Relaxed point defects in CdTlMgAgSe4 (I-4)

Each is one defect in a periodic cell, named by the atoms that it adds and removes. Nearby atoms may have rearranged, and its site needn't be the most stable one. Unless it was free, the lattice is the bulk crystal's, which may come from another functional.

One Tl vacancy (Ag8Cd8Mg8Se32Tl7, net moment 1 μB), relaxed in r2SCAN:
63
Lattice="-12.2027 0 0 0 -12.2027 0 18.3041 18.3041 12.1873" pbc="T T T"
Cd -6.062 -0.017 0.024
Cd -0.077 -0.02 0.023
Tl -3.057 -3.033 0.083
Se -7.625 -1.56 1.53
Se 1.547 1.479 1.542
Se -7.588 -7.671 1.59
Se -1.51 -7.637 1.554
Se -4.661 -4.581 1.593
Se 1.47 -4.571 1.583
Se -4.534 1.486 1.643
Se -1.544 -1.487 1.674
Mg 0.272 3.261 2.761
Mg -6.215 -3.113 3.022
Ag 2.955 -6.203 3.077
Ag -3.087 -6.101 3.093
Mg 0.065 -2.973 3.095
Ag 3.08 -0.108 3.134
Mg -6.061 3.036 3.059
Ag -3.015 0.106 3.37
Se 4.551 -4.626 4.505
Se -1.543 -4.477 4.486
Se -4.779 -1.57 4.465
Se 4.569 1.597 4.495
Se 1.444 -1.45 4.569
Se -4.502 4.427 4.57
Se 1.436 4.472 4.615
Se -1.525 0.83 5.386
Cd 2.975 -2.996 5.953
Cd -3.075 -2.882 6.018
Tl 5.967 -0.033 6.11
Tl -0.157 6.095 6.082
Tl 6.17 6.098 6.06
Cd 9.05 2.782 6.221
Cd 3.005 2.927 6.218
Se 10.608 -0.904 7.066
Se 1.49 1.392 7.622
Se 4.517 4.643 7.61
Se 1.548 7.568 7.561
Se 7.739 7.663 7.612
Se 10.576 4.516 7.665
Se 4.467 10.62 7.684
Se 7.369 1.506 7.809
Mg 9.109 12.266 8.996
Ag 12.296 3.025 9.051
Mg 3.021 6.104 9.091
Mg 9.136 6.088 9.097
Ag 6.129 9.139 9.111
Mg 3.024 12.246 9.085
Ag 5.92 3.203 9.272
Ag 12.531 8.884 9.388
Se 10.641 13.698 10.531
Se 13.757 4.591 10.6
Se 7.624 4.657 10.624
Se 4.546 7.582 10.576
Se 10.667 7.553 10.592
Se 7.697 10.723 10.554
Se 13.75 10.767 10.646
Se 4.5 13.687 10.666
Tl 9.177 9.153 12.148
Cd 6.121 12.207 12.139
Tl 9.114 15.213 12.144
Tl 15.235 9.116 12.17
Cd 12.128 12.232 12.179
